Relaxed structures from a DFT study of the gas-phase protolysis SiH2Cl2 + H2O2 → SiHCl2OOH + H2

They can include metastable forms and fragments. Learned potentials proposed many of the starting structures.

A free molecule (2 Cl, 2 H, 2 O and 1 Si atoms, singlet), relaxed in ωB97X-D3(BJ):
7
pbc="F F F"
O 0.312 0.85 1.484
H 1.021 0.326 1.893
O -0.55 -0.197 0.985
Si -0.287 -0.106 -0.654
H -0.527 1.239 -1.185
Cl -1.589 -1.443 -1.438
Cl 1.62 -0.67 -1.085
